Relaxed surfaces of LuPdGa2 (Cmcm)

Miller indices refer to the conventional cell with roughly a = 4.3 Å, b = 9.9 Å, c = 6.5 Å. A slab's termination, or an adsorbate's site, needn't be the most stable one. Unless it was free, the lattice is the bulk crystal's, which may come from another functional.

A (112) slab (20 Ga, 10 Lu and 10 Pd atoms), relaxed in PBEsol:
40
Lattice="5.3971 0 0 -1.9582 10.2246 0 0 0 26.4319" pbc="T T F"
Ga 3.276 0.956 7.672
Ga -0.238 6.548 7.854
Lu 4.599 3.668 8.092
Ga 1.944 5.179 8.123
Pd 0.041 9.058 8.086
Ga 0.375 0.724 8.338
Lu 2.67 8.118 8.507
Pd 1.852 2.767 8.73
Pd 3.573 5.701 10.111
Ga -0.276 7.725 10.23
Lu 2.811 0.26 10.513
Ga 0.267 1.965 10.651
Ga 3.398 3.166 10.708
Lu 0.795 4.883 10.957
Pd 3.534 9.639 11.137
Ga 2.065 7.488 11.311
Ga 3.38 4.875 12.61
Pd 1.823 2.692 12.677
Lu -0.766 7.494 13.077
Ga 1.627 0.138 13.169
Ga 2.051 9.17 13.263
Lu 4.444 1.814 13.355
Ga 0.297 4.433 13.822
Pd 1.855 6.616 13.755
Ga 1.612 1.82 15.121
Pd -1.814 9.894 15.294
Lu 2.883 4.425 15.475
Ga 0.28 6.142 15.723
Ga 3.411 7.343 15.781
Lu 0.866 9.048 15.919
Ga 3.954 1.582 16.202
Pd 0.104 3.607 16.321
Pd 1.826 6.541 17.702
Lu 1.008 1.189 17.924
Ga 3.302 8.584 18.094
Pd 3.637 0.249 18.346
Ga 1.734 4.129 18.309
Lu -0.921 5.639 18.34
Ga 3.915 2.76 18.578
Ga 0.402 8.351 18.759

A (131) slab (20 Ga, 10 Lu and 10 Pd atoms), relaxed in PBEsol:
40
Lattice="7.7901 0 0 -3.5739 7.3129 0 0 0 26.5678" pbc="T T F"
Ga 4.534 4.923 7.703
Ga 1.661 1.889 8.22
Pd 3.989 0.626 8.305
Ga -1.108 5.921 8.385
Lu -1.148 2.71 8.506
Lu 1.725 5.152 8.457
Pd -3.41 7.22 8.792
Ga 3.839 2.988 9.212
Ga 5.746 0.267 10.048
Pd 1.668 3.305 10.557
Ga -0.601 4.592 10.669
Lu 2.862 0.482 10.795
Lu 4.372 5.351 10.895
Ga 0.072 1.36 10.98
Pd 5.568 2.606 11.213
Ga 1.552 5.63 11.682
Ga 3.315 2.908 12.482
Pd -0.72 5.916 12.932
Ga -2.972 7.218 13.105
Lu 5.575 0.7 13.3
Lu 0.475 3.173 13.268
Ga 5.448 3.968 13.463
Pd 3.196 5.27 13.636
Ga 2.735 0.965 14.086
Ga 0.924 5.556 14.886
Pd 0.482 1.267 15.355
Ga 5.978 2.513 15.588
Lu -1.896 5.835 15.673
Lu 3.188 3.391 15.772
Ga 3.077 6.594 15.899
Pd 4.382 0.568 16.011
Ga 0.304 3.606 16.52
Ga 2.211 0.885 17.356
Pd -1.904 3.967 17.776
Lu 7.198 1.164 18.062
Lu 0.751 6.034 18.111
Ga 3.584 5.265 18.182
Ga 4.388 1.985 18.347
Pd 2.061 3.247 18.263
Ga -2.058 6.264 18.865

A (010) slab (12 Ga, 6 Lu and 6 Pd atoms), relaxed in PBEsol:
24
Lattice="4.3082 0 0 0 6.4904 0 0 0 28.3846" pbc="T T F"
Lu 0 4.868 7.789
Ga 2.154 0.338 8.022
Ga 2.154 2.907 8.022
Pd 0 1.623 8.668
Pd 2.154 4.868 9.839
Ga 0 3.544 10.426
Ga 0 6.192 10.426
Lu 2.154 1.623 10.906
Lu 2.154 4.868 12.608
Ga 0 0.34 12.947
Ga 0 2.905 12.947
Pd 2.154 1.623 13.741
Pd 0 4.868 14.643
Ga 2.154 3.585 15.438
Ga 2.154 6.151 15.438
Lu 0 1.623 15.777
Lu 0 4.868 17.479
Ga 2.154 0.299 17.959
Ga 2.154 2.947 17.959
Pd 0 1.623 18.545
Pd 2.154 4.868 19.717
Ga 0 3.583 20.363
Ga 0 6.153 20.363
Lu 2.154 1.623 20.595

A (100) slab (20 Ga, 10 Lu and 10 Pd atoms), relaxed in PBEsol:
40
Lattice="6.4904 0 0 0 9.8973 0 0 0 23.8564" pbc="T T F"
Ga 3.588 3.623 7.532
Ga 6.148 3.623 7.532
Ga 0.343 6.274 7.532
Ga 2.902 6.274 7.532
Lu 4.868 0.897 7.673
Pd 1.623 1.967 7.677
Pd 4.868 7.93 7.677
Lu 1.623 9 7.673
Lu 1.623 4.115 9.687
Lu 4.868 5.782 9.687
Ga 0.332 1.266 9.782
Ga 2.913 1.266 9.782
Ga 3.577 8.631 9.782
Ga 6.158 8.631 9.782
Pd 4.868 2.934 9.855
Pd 1.623 6.963 9.855
Lu 4.868 0.839 11.928
Pd 1.623 2.013 11.928
Ga 3.551 3.714 11.928
Ga 6.185 3.714 11.928
Ga 0.306 6.183 11.928
Ga 2.939 6.183 11.928
Pd 4.868 7.884 11.928
Lu 1.623 9.059 11.928
Pd 4.868 2.934 14.001
Pd 1.623 6.963 14.001
Ga 0.332 1.266 14.075
Ga 2.913 1.266 14.075
Ga 3.577 8.631 14.075
Ga 6.158 8.631 14.075
Lu 1.623 4.115 14.17
Lu 4.868 5.782 14.17
Lu 4.868 0.897 16.183
Pd 1.623 1.967 16.179
Pd 4.868 7.93 16.179
Lu 1.623 9 16.183
Ga 3.588 3.623 16.324
Ga 6.148 3.623 16.324
Ga 0.343 6.274 16.324
Ga 2.902 6.274 16.324

A (010) slab (12 Ga, 6 Lu and 6 Pd atoms), relaxed in PBEsol:
24
Lattice="4.3082 0 0 0 6.4904 0 0 0 29.131" pbc="T T F"
Pd 0 4.868 7.854
Ga 2.154 3.548 8.22
Ga 2.154 6.188 8.22
Lu 0 1.623 8.803
Lu 0 4.868 10.476
Ga 2.154 0.344 10.84
Ga 2.154 2.901 10.84
Pd 0 1.623 11.624
Pd 2.154 4.868 12.585
Ga 0 3.581 13.299
Ga 0 6.155 13.299
Lu 2.154 1.623 13.693
Lu 2.154 4.868 15.438
Ga 0 0.336 15.832
Ga 0 2.909 15.832
Pd 2.154 1.623 16.546
Pd 0 4.868 17.507
Ga 2.154 3.59 18.291
Ga 2.154 6.146 18.291
Lu 0 1.623 18.655
Lu 0 4.868 20.328
Ga 2.154 0.302 20.911
Ga 2.154 2.943 20.911
Pd 0 1.623 21.277

A (130) slab (16 Ga, 8 Lu and 8 Pd atoms), relaxed in PBEsol:
32
Lattice="6.4904 0 0 0 8.1394 0 0 0 25.1657" pbc="T T F"
Pd 4.868 7.007 7.946
Lu 4.868 3.822 8.147
Ga 3.516 1.037 8.342
Ga 6.22 1.037 8.342
Ga 0.383 5.833 8.842
Ga 2.862 5.833 8.842
Lu 1.623 3.006 9.349
Pd 1.623 8.002 9.627
Pd 4.868 2.262 10.387
Lu 4.868 7.335 10.594
Ga 3.568 4.413 11.001
Ga 6.167 4.413 11.001
Ga 0.337 1.161 11.544
Ga 2.908 1.161 11.544
Lu 1.623 6.354 11.898
Pd 1.623 3.299 12.282
Pd 4.868 5.664 12.884
Lu 4.868 2.609 13.267
Ga 3.582 7.802 13.622
Ga 6.153 7.802 13.622
Ga 0.323 4.55 14.164
Ga 2.922 4.55 14.164
Lu 1.623 1.628 14.572
Pd 1.623 6.701 14.779
Pd 4.868 0.961 15.539
Lu 4.868 5.957 15.816
Ga 3.629 3.13 16.324
Ga 6.107 3.13 16.324
Ga 0.271 7.926 16.823
Ga 2.974 7.926 16.823
Lu 1.623 5.141 17.019
Pd 1.623 1.956 17.22

A (132) slab (24 Ga, 12 Lu and 12 Pd atoms), relaxed in PBEsol:
48
Lattice="8.1394 0 0 -1.2984 8.3408 0 0 0 26.4183" pbc="T T F"
Lu 0.459 0.747 7.802
Ga 6.115 6.344 7.828
Ga 5.742 1.908 7.922
Ga 2.461 2.951 7.953
Pd 3.497 0.674 8.055
Pd 4.685 4.311 8.359
Ga 0.893 6.754 8.403
Lu -0.397 4.033 8.553
Ga 2.451 4.945 9.57
Lu 3.927 7.497 9.595
Pd 6.908 7.382 10.089
Ga 2.243 0.391 10.231
Ga 7.118 1.348 10.176
Pd 1.214 2.745 10.418
Lu 4.218 2.585 10.572
Ga 5.717 5.145 10.561
Lu 0.559 5.864 11.604
Ga 7.19 3.346 11.731
Pd 3.504 5.628 11.902
Ga 2.513 8.003 12.198
Ga 5.586 7.133 12.285
Pd 5.903 1.169 12.448
Ga 2.271 3.469 12.625
Lu 0.774 0.906 12.723
Lu 5.244 4.26 13.695
Ga 3.746 1.696 13.794
Pd 0.114 3.997 13.97
Ga -0.867 6.373 14.134
Ga 2.206 5.503 14.221
Pd 1.215 7.879 14.516
Ga 6.967 1.82 14.687
Lu 4.16 7.643 14.814
Lu 1.799 2.58 15.847
Ga 0.3 0.021 15.857
Pd 4.803 2.42 16
Ga 7.038 3.818 16.242
Ga 3.775 4.775 16.187
Pd 5.951 6.125 16.33
Ga 3.566 0.221 16.849
Lu 0.792 6.01 16.823
Lu 6.414 1.133 17.866
Ga 3.826 6.753 18.015
Pd 1.332 0.854 18.06
Pd 2.52 4.492 18.364
Ga 3.556 2.215 18.465
Ga 0.275 3.257 18.496
Lu 5.559 4.418 18.616
Ga 6.744 7.163 18.59

A (153) slab (32 Ga, 16 Lu and 16 Pd atoms), relaxed in PBEsol:
64
Lattice="8.4413 0 0 0.1526 11.852 0 0 0 25.6377" pbc="T T F"
Ga 7.754 9.449 7.616
Lu 0.95 0.12 7.94
Pd 5.481 8.52 7.943
Ga 6.094 6.104 8.048
Ga 3.385 10.069 7.976
Ga 1.953 5.246 8.12
Lu 4.53 3.566 8.386
Pd 8.521 6.993 8.36
Pd 3.701 0.671 8.902
Ga 6.309 1.295 8.949
Lu 7.897 4.048 9.078
Ga 1.904 2.535 9.192
Ga 1.254 9.165 9.334
Lu 3.519 7.374 9.566
Ga 5.336 10.515 9.551
Pd 7.83 10.989 9.803
Lu 6.959 8.11 10.428
Pd 2.891 4.615 10.494
Ga 5.356 5.316 10.525
Ga 8.4 1.436 10.643
Ga 0.865 6.26 10.713
Ga 3.907 2.256 10.989
Lu 2.426 11.338 10.997
Pd 6.375 2.982 11.132
Pd 1.792 8.508 11.78
Ga 4.279 9.225 11.78
Lu 5.833 0.182 11.946
Ga 7.344 5.232 12.087
Ga 8.254 10.136 12.179
Lu 1.205 3.438 12.356
Ga 2.893 6.284 12.45
Pd 5.41 6.958 12.558
Pd 0.461 0.579 13.079
Ga 2.978 1.253 13.187
Lu 4.666 4.099 13.282
Ga 6.211 9.254 13.458
Ga 6.968 2.305 13.55
Lu 8.479 7.355 13.691
Ga 1.745 10.164 13.857
Pd 4.232 10.881 13.858
Pd 7.937 4.555 14.505
Ga 1.964 5.281 14.649
Lu 3.597 8.051 14.641
Ga 5.006 1.278 14.925
Ga 5.912 6.101 14.995
Ga 0.514 2.222 15.113
Pd 2.98 2.922 15.144
Lu 7.506 11.279 15.21
Pd 6.634 8.4 15.834
Lu 2.352 0.163 16.072
Ga 0.688 8.874 16.087
Ga 4.769 10.224 16.304
Ga 3.967 5.002 16.445
Lu 6.415 3.489 16.559
Ga 8.004 6.242 16.689
Pd 2.17 6.866 16.736
Pd 5.792 0.545 17.278
Lu 1.341 3.972 17.252
Ga 3.918 2.292 17.518
Ga 8.218 1.434 17.589
Lu 4.921 7.418 17.698
Ga 2.639 9.32 17.662
Pd 0.542 10.869 17.694
Ga 6.711 9.941 18.022

A (021) slab (12 Ga, 6 Lu and 6 Pd atoms), relaxed in PBEsol:
24
Lattice="4.3082 0 0 2.1541 8.1618 0 0 0 26.4311" pbc="T T F"
Lu 4.308 1.76 7.849
Ga 4.308 8.023 8.229
Ga 2.154 4.114 8.46
Pd 2.154 6.715 8.666
Ga 4.308 5.922 9.8
Pd 4.308 3.374 9.978
Ga 2.154 1.917 10.095
Lu 4.308 0.085 10.937
Lu 2.154 4.668 11.53
Ga 4.308 6.918 12.377
Ga 4.308 2.787 12.467
Pd 2.154 1.326 12.647
Pd 2.154 6.354 13.784
Ga 4.308 4.893 13.964
Ga 4.308 0.762 14.054
Lu 2.154 3.012 14.901
Lu 4.308 7.595 15.494
Ga 2.154 5.763 16.336
Pd 4.308 4.306 16.453
Ga 4.308 1.758 16.632
Pd 2.154 0.965 17.765
Ga 2.154 3.566 17.971
Ga 2.154 7.818 18.202
Lu 4.308 5.92 18.582

A (113) slab (24 Ga, 12 Lu and 12 Pd atoms), relaxed in PBEsol:
48
Lattice="5.3971 0 0 -0.2387 13.5116 0 0 0 26.0025" pbc="T T F"
Lu 2.639 12.645 7.83
Ga 3.873 9.527 7.853
Ga 0.299 0.648 8.002
Ga 3.472 2.068 8.103
Pd -0.125 11.651 8.261
Ga 4.858 6.817 8.492
Pd 3.656 4.613 8.586
Lu 0.891 3.566 8.848
Lu 0.958 9.209 9.514
Ga 1.974 6.295 9.579
Pd 1.869 1.043 10.125
Pd 3.529 8.284 10.228
Ga 3.759 10.816 10.175
Ga 1.415 11.966 10.298
Ga 3.381 3.066 10.549
Lu 4.485 0.12 10.797
Lu 4.607 5.704 11.277
Ga 0.336 2.631 11.565
Pd 1.847 4.724 11.833
Ga 2.019 7.277 12.068
Ga 5.136 8.535 12.203
Pd -0.101 11.171 12.224
Ga 1.442 13.31 12.45
Lu 2.493 10.125 12.697
Lu 2.904 2.346 13.305
Ga 3.717 12.673 13.552
Pd 0.101 1.3 13.779
Ga 0.262 3.936 13.799
Ga 3.378 5.194 13.934
Pd 3.551 7.747 14.17
Ga 5.061 9.84 14.437
Lu 0.79 6.767 14.726
Lu 0.912 12.351 15.206
Ga 2.016 9.405 15.453
Ga 3.982 0.505 15.704
Ga 1.638 1.655 15.827
Pd 1.868 4.187 15.775
Pd 3.528 11.428 15.877
Ga 3.423 6.176 16.424
Lu 4.44 3.262 16.488
Lu 4.506 8.905 17.155
Pd 1.741 7.858 17.417
Ga 0.539 5.654 17.511
Pd 0.125 0.82 17.742
Ga 1.925 10.403 17.9
Ga 5.098 11.823 18
Ga 1.524 2.944 18.149
Lu 2.52 13.338 18.173

A (133) slab (28 Ga, 14 Lu and 14 Pd atoms), relaxed in PBEsol:
56
Lattice="8.1394 0 0 2.1221 10.1918 0 0 0 26.8902" pbc="T T F"
Lu 0.603 0.379 7.859
Pd 3.578 0.243 8.116
Ga 5.802 1.471 8.112
Ga 4.557 8.085 8.164
Ga 2.531 2.519 8.354
Ga 6.138 5.932 8.846
Pd 4.698 3.806 9.059
Lu 7.715 3.478 9.168
Lu 7.384 8.631 9.377
Ga 9.006 6.131 9.544
Pd 2.225 8.342 9.475
Ga 7.168 0.455 10.212
Ga 4.329 9.751 10.171
Ga 2.409 4.123 10.319
Pd 1.194 1.827 10.737
Lu 3.95 6.582 10.807
Lu 4.218 1.634 10.859
Ga 5.775 4.142 11.367
Pd 6.932 6.437 11.355
Ga 9.122 7.731 11.715
Ga 5.823 8.654 11.922
Ga 7.211 2.118 12.173
Pd 8.026 10.023 12.367
Lu 8.705 4.648 12.601
Pd 3.502 4.324 12.687
Lu 2.898 9.733 12.671
Ga 2.247 2.064 13.048
Ga 5.539 5.755 13.435
Ga 2.6 6.645 13.455
Ga 3.771 0.144 13.843
Lu 5.241 2.667 14.219
Pd 4.638 8.075 14.204
Lu 7.574 7.752 14.289
Pd 8.252 2.377 14.523
Ga 6.945 0.09 14.717
Ga 2.316 3.746 14.968
Ga 7.157 4.669 15.175
Pd 9.347 5.963 15.536
Ga 2.365 8.258 15.523
Lu 1.8 0.574 16.031
Lu 4.19 5.818 16.084
Pd 4.824 0.381 16.153
Ga 5.731 8.277 16.572
Ga 6.989 1.753 16.678
Ga 3.81 2.649 16.719
Ga 7.273 6.269 17.346
Pd 5.915 4.057 17.415
Lu 8.894 3.769 17.513
Lu 8.564 8.922 17.722
Pd 3.441 8.594 17.831
Ga 2.001 6.468 18.044
Ga 5.608 9.88 18.536
Ga 3.582 4.314 18.726
Ga 0.215 0.737 18.779
Pd 2.439 1.965 18.774
Lu 5.415 1.829 19.031

A (223) slab (32 Ga, 16 Lu and 16 Pd atoms), relaxed in PBEsol:
64
Lattice="5.3971 0 0 -0.2387 17.5767 0 0 0 27.3572" pbc="T T F"
Pd 1.667 16.818 7.943
Ga 1.545 14.301 8.274
Ga 0.185 0.981 8.36
Lu 4.292 15.867 8.514
Ga 3.738 12.936 8.605
Ga 4.994 8.682 8.704
Lu 0.955 11.45 8.763
Pd 3.674 6.685 9.445
Pd 3.593 10.631 9.51
Ga 2.042 8.595 9.564
Ga 3.455 4.167 9.719
Lu 2.837 1.227 9.986
Ga 0.256 2.839 10.011
Lu 0.908 5.835 10.012
Ga 1.402 16.067 10.311
Pd -0.069 13.958 10.468
Pd 0.042 0.41 11.057
Ga 5.113 11.515 11.37
Lu 2.521 13.234 11.398
Ga 3.77 15.874 11.403
Ga 2.003 10.298 11.544
Lu 4.566 8.586 11.601
Ga 3.395 5.818 11.8
Pd 1.819 3.766 11.857
Pd 1.821 7.808 12.356
Lu 4.429 3.039 12.719
Ga 1.655 1.359 12.808
Ga 0.35 5.685 12.922
Ga 5.106 13.444 13.052
Ga 3.972 0.197 13.15
Lu 0.945 16.09 13.166
Pd 3.555 11.323 13.413
Pd 3.562 15.307 13.944
Ga 3.383 8.856 14.207
Lu 0.775 10.54 14.191
Ga 2.01 13.186 14.305
Ga 1.608 3.368 14.435
Ga 0.303 7.694 14.549
Lu 2.926 6.014 14.638
Pd 0.138 1.245 15.001
Pd 0.139 5.287 15.5
Ga 3.96 3.235 15.558
Lu 2.789 0.467 15.756
Ga 5.113 16.332 15.813
Ga 3.347 10.756 15.954
Lu 4.595 13.396 15.959
Ga 2.004 15.115 15.987
Pd 1.916 8.643 16.301
Pd 1.789 12.672 16.889
Ga 0.317 10.563 17.047
Lu 1.051 3.219 17.345
Ga 1.702 6.214 17.346
Lu 4.518 7.826 17.371
Ga 3.9 4.886 17.639
Ga 5.314 0.459 17.793
Pd 3.523 15.999 17.848
Pd 3.681 2.369 17.913
Lu 0.765 15.18 18.595
Ga 2.361 0.372 18.653
Lu 2.825 10.764 18.843
Ga 3.379 13.695 18.752
Ga 1.773 8.072 18.997
Ga 0.175 12.329 19.084
Pd 0.052 9.813 19.414
